Relaxed crystal structures

KNbO3 (Amm2), relaxed in PBE:
{"group": "Amm2", "cell": {"a": 3.982, "b": 5.795, "c": 5.832}, "sites": [["K", "2a", 0, 0, 0], ["Nb", "2b", 0.5, 0, 0.4842], ["O", "2a", 0, 0, 0.5271], ["O", "4e", 0.5, 0.244, 0.2746]]}

KNO3 (R3m), relaxed in PBE:
{"group": "R3m", "cell": {"a": 5.521, "c": 9.512}, "sites": [["K", "3a", 0, 0, 0], ["N", "3a", 0, 0, 0.4452], ["O", "9b", 0.1322, 0.2644, 0.4439]]}

KOH (P21), relaxed in PBE:
{"group": "P2_1", "cell": {"a": 4.034, "b": 4.002, "c": 5.652, "beta": 107.3}, "sites": [["K", "2a", 0.1565, 0.25, 0.2838], ["O", "2a", 0.3529, 0.2191, 0.7857], ["H", "2a", 0.4574, 0.3697, 0.9245]]}

K2SO4 (Cmc21), relaxed in PBE:
{"group": "Cmc2_1", "cell": {"a": 5.666, "b": 10.181, "c": 8.704}, "sites": [["K", "4a", 0, 0.9893, 0.01], ["K", "4a", 0, 0.3423, 0.7647], ["S", "4a", 0, 0.3362, 0.2213], ["O", "4a", 0, 0.3854, 0.0588], ["O", "4a", 0, 0.1882, 0.2245], ["O", "8b", 0.2177, 0.3859, 0.2995]]}

K2SiO3 (Cmc21), relaxed in PBE:
{"group": "Cmc2_1", "cell": {"a": 11.706, "b": 6.655, "c": 5.335}, "sites": [["K", "8b", 0.1577, 0.3234, 0], ["Si", "4a", 0, 0.1498, 0.5187], ["O", "8b", 0.118, 0.2753, 0.4951], ["O", "4a", 0, 0.0391, 0.8065]]}

Na2SiO3 (Cmc21), relaxed in PBE:
{"group": "Cmc2_1", "cell": {"a": 10.626, "b": 6.153, "c": 4.879}, "sites": [["Na", "8b", 0.1651, 0.3387, 0], ["Si", "4a", 0, 0.1578, 0.5348], ["O", "8b", 0.1296, 0.288, 0.4801], ["O", "4a", 0, 0.0841, 0.8708]]}

KAlO2 (Pna21), relaxed in PBE:
{"group": "Pna2_1", "cell": {"a": 5.59, "b": 7.746, "c": 5.57}, "sites": [["K", "4a", 0.4569, 0.1228, 0.48], ["Al", "4a", 0.0401, 0.1254, -0.0061], ["O", "4a", 0.0103, 0.0486, 0.2932], ["O", "4a", 0.3376, 0.2008, 0.9495]]}

K2CO3 (P63/mmc), relaxed in PBE:
{"group": "P6_3/mmc", "cell": {"a": 5.775, "c": 7.157}, "sites": [["K", "2a", 0, 0, 0], ["K", "2c", "1/3", "2/3", 0.25], ["C", "2d", "1/3", "2/3", 0.75], ["O", "6h", 0.7967, 0.5934, 0.25]]}

K2CO3 (C2/c), relaxed in PBE:
{"group": "C2/c", "cell": {"a": 5.687, "b": 10.094, "c": 7.003, "beta": 99.2}, "sites": [["K", "4a", 0, 0, 0], ["K", "4e", 0, 0.3351, 0.25], ["C", "4e", 0, 0.6685, 0.25], ["O", "4e", 0, 0.7974, 0.25], ["O", "8f", 0.1769, 0.3957, 0.6963]]}

KBrO3 (R3m), relaxed in PBE:
{"group": "R3m", "cell": {"a": 6.049, "c": 8.877}, "sites": [["K", "3a", 0, 0, 0], ["Br", "3a", 0, 0, 0.5048], ["O", "9b", 0.1471, 0.2942, 0.4281]]}
